Relaxed surfaces of NiZnCu4 (C2)

Miller indices refer to the conventional cell with roughly a = 4.4 Å, b = 7.6 Å, c = 4.4 Å, beta = 109.4°. A slab's termination, or an adsorbate's site, needn't be the most stable one. Unless it was free, the lattice is the bulk crystal's, which may come from another functional.

A (001) slab (8 Cu, 2 Ni and 2 Zn atoms), relaxed in RPBE with the first 6 atoms held:
12
Lattice="4.4923 0 0 -2.2462 3.9011 0 0 0 20.5302" pbc="T T F"
Zn 0.019 2.602 5.692
Cu 2.264 1.303 5.835
Ni 0.02 0.001 5.919
Cu 1.513 0.013 7.95
Cu -0.734 1.274 7.95
Cu 1.513 2.613 7.95
Cu 0.763 1.298 10.064
Zn -1.479 2.59 10.062
Ni 0.756 3.888 10.072
Cu 0.007 0 12.169
Cu 2.27 1.279 12.174
Cu 0.033 2.601 12.179

A (001) slab with H added as an adsorbate (24 Cu, 1 H, 6 Ni and 6 Zn atoms), relaxed in RPBE with the first 18 atoms held:
37
Lattice="-6.7385 3.9011 0 -6.7385 -3.9011 0 0 0 20.5302" pbc="T T F"
Zn -11.212 -1.299 5.692
Zn -6.72 -1.299 5.692
Zn -8.966 2.602 5.692
Cu -8.966 -2.598 5.835
Cu -11.213 1.303 5.835
Cu -6.72 1.303 5.835
Ni -13.457 0.001 5.919
Ni -8.965 0.001 5.919
Ni -4.473 0.001 5.919
Cu -7.472 -2.628 7.95
Cu -9.718 -1.288 7.95
Cu -5.226 -1.288 7.95
Cu -11.964 0.013 7.95
Cu -7.472 0.013 7.95
Cu -2.98 0.013 7.95
Cu -9.718 1.274 7.95
Cu -5.226 1.274 7.95
Cu -7.472 2.613 7.95
Zn -8.216 -1.308 10.036
Zn -3.725 -1.306 10.04
Zn -5.972 2.594 10.038
Cu -5.959 -2.592 10.069
Ni -10.484 0 10.074
Ni -5.972 -0.006 10.07
Ni -1.496 -0.018 10.071
Cu -8.232 1.313 10.071
Cu -3.731 1.287 10.071
Cu -8.949 -2.604 12.146
Cu -13.466 -0.004 12.141
Cu -8.968 -0.017 12.14
Cu -6.713 1.286 12.148
Cu -11.202 -1.299 12.155
Cu -6.725 -1.295 12.152
Cu -2.229 -1.284 12.23
Cu -4.486 -0.021 12.215
Cu -11.188 1.29 12.22
H -3.729 -1.306 13.162

A (001) slab with H added as an adsorbate (24 Cu, 1 H, 6 Ni and 6 Zn atoms), relaxed in RPBE with the first 18 atoms held:
37
Lattice="-6.7385 3.9011 0 -6.7385 -3.9011 0 0 0 20.5302" pbc="T T F"
Cu -8.944 -2.616 5.843
Cu -11.181 -1.291 5.839
Cu -6.689 -1.291 5.839
Cu -13.453 0.009 5.846
Cu -8.961 0.009 5.846
Cu -4.469 0.009 5.846
Cu -11.19 1.285 5.843
Cu -6.698 1.285 5.843
Cu -8.935 2.61 5.839
Cu -5.96 -2.595 7.95
Zn -8.206 -1.301 7.95
Zn -3.713 -1.301 7.95
Ni -10.452 -0.004 7.95
Ni -5.96 -0.004 7.95
Ni -1.467 -0.004 7.95
Cu -8.206 1.306 7.95
Cu -3.713 1.306 7.95
Zn -5.96 2.6 7.95
Cu -7.46 -2.612 10.045
Cu -5.226 -1.293 10.049
Cu -9.702 1.297 10.048
Cu -5.213 1.296 10.044
Cu -9.707 -1.301 10.074
Cu -11.947 0.012 10.074
Cu -7.448 0.011 10.052
Cu -2.952 0.016 10.059
Cu -7.468 2.616 10.054
Ni -6.731 -3.873 12.129
Ni -8.951 0.027 12.07
Ni -4.482 0.012 12.059
Cu -8.944 -2.576 12.222
Cu -4.458 -2.581 12.162
Cu -6.701 1.306 12.157
Zn -11.197 -1.286 12.303
Zn -6.699 -1.272 12.302
Zn -8.962 2.596 12.307
H -1.2 0.244 13.188

A (001) slab with H added as an adsorbate (24 Cu, 1 H, 6 Ni and 6 Zn atoms), relaxed in RPBE with the first 18 atoms held:
37
Lattice="-6.7385 3.9011 0 -6.7385 -3.9011 0 0 0 20.5302" pbc="T T F"
Zn -11.212 -1.299 5.692
Zn -6.72 -1.299 5.692
Zn -8.966 2.602 5.692
Cu -8.966 -2.598 5.835
Cu -11.213 1.303 5.835
Cu -6.72 1.303 5.835
Ni -13.457 0.001 5.919
Ni -8.965 0.001 5.919
Ni -4.473 0.001 5.919
Cu -7.472 -2.628 7.95
Cu -9.718 -1.288 7.95
Cu -5.226 -1.288 7.95
Cu -11.964 0.013 7.95
Cu -7.472 0.013 7.95
Cu -2.98 0.013 7.95
Cu -9.718 1.274 7.95
Cu -5.226 1.274 7.95
Cu -7.472 2.613 7.95
Cu -5.973 -2.599 10.021
Cu -8.219 1.303 10.042
Cu -3.727 1.305 10.038
Zn -8.202 -1.315 10.067
Zn -3.737 -1.315 10.067
Ni -10.477 0.002 10.073
Ni -5.991 -0.014 10.076
Ni -1.48 -0.011 10.073
Zn -5.971 2.611 10.069
Cu -8.969 0.009 12.143
Cu -4.476 0.025 12.141
Cu -2.242 1.278 12.148
Cu -6.733 -3.87 12.211
Cu -11.18 -1.312 12.155
Cu -6.677 -1.303 12.225
Cu -11.222 1.262 12.216
Cu -6.72 1.283 12.153
Cu -8.945 2.6 12.156
H -5.961 -2.608 13.176
